Relaxed structures from a DFT study of the gas-phase abstraction TaH3Cp2 + H → TaH2Cp2 + H2

They can include metastable forms and fragments. Learned potentials proposed many of the starting structures.

A free molecule (10 C, 13 H and 1 Ta atoms, singlet), relaxed in ωB97X-D3(BJ):
24
pbc="F F F"
Ta 0.353 0.201 -0.066
C -1.087 2.124 0.026
H -1.244 2.759 -0.843
C -1.852 0.986 0.381
H -2.703 0.591 -0.172
C -1.328 0.463 1.603
H -1.709 -0.4 2.146
C -0.241 1.28 1.999
H 0.359 1.16 2.898
C -0.07 2.291 1.01
H 0.69 3.069 1.017
C 0.412 -1.184 -2.031
H 0.35 -0.76 -3.03
C -0.679 -1.604 -1.231
H -1.731 -1.553 -1.508
C -0.157 -2.127 -0.008
H -0.739 -2.546 0.811
C 1.256 -2.028 -0.057
H 1.95 -2.358 0.712
C 1.609 -1.418 -1.295
H 2.618 -1.189 -1.629
H 1.868 1.062 -0.347
H 1.61 0.021 1.139
H 0.468 1.16 -1.525

A free molecule (10 C, 12 H and 1 Ta atoms, doublet), relaxed in ωB97X-D3(BJ):
23
pbc="F F F"
Ta -0.381 0.12 -0.083
C -1.076 -1.837 -1.305
H -1.771 -1.758 -2.139
C -1.429 -2.047 0.051
H -2.44 -2.155 0.437
C -0.234 -2.069 0.825
H -0.172 -2.225 1.901
C 0.862 -1.882 -0.068
H 1.915 -1.882 0.205
C 0.341 -1.728 -1.387
H 0.919 -1.578 -2.298
C 0.68 1.406 1.607
H 0.688 1.071 2.643
C -0.289 2.264 1.013
H -1.165 2.675 1.509
C 0.072 2.473 -0.341
H -0.48 3.071 -1.063
C 1.269 1.746 -0.602
H 1.806 1.717 -1.549
C 1.649 1.095 0.608
H 2.54 0.486 0.752
H -1.365 0.687 -1.443
H -1.939 0.351 0.727

The reactants' complex (10 C, 14 H and 1 Ta atoms, doublet), relaxed in ωB97X-D3(BJ):
25
pbc="F F F"
Ta 0.385 0.246 -0.121
C -0.416 1.212 1.93
H 0.007 0.938 2.893
C 0.033 2.273 1.091
H 0.868 2.939 1.296
C -0.818 2.326 -0.05
H -0.754 3.049 -0.86
C -1.759 1.273 0.06
H -2.546 1.043 -0.656
C -1.51 0.583 1.286
H -2.072 -0.267 1.668
C 0.606 -0.957 -2.191
H 0.759 -0.442 -3.136
C -0.642 -1.3 -1.616
H -1.621 -1.087 -2.043
C -0.391 -1.991 -0.391
H -1.145 -2.398 0.282
C 1.012 -2.074 -0.213
H 1.527 -2.558 0.612
C 1.631 -1.409 -1.311
H 2.702 -1.287 -1.461
H 2.015 0.92 -0.07
H 1.394 -0.202 1.237
H 0.853 1.304 -1.434
H -0.117 -2.133 3.197
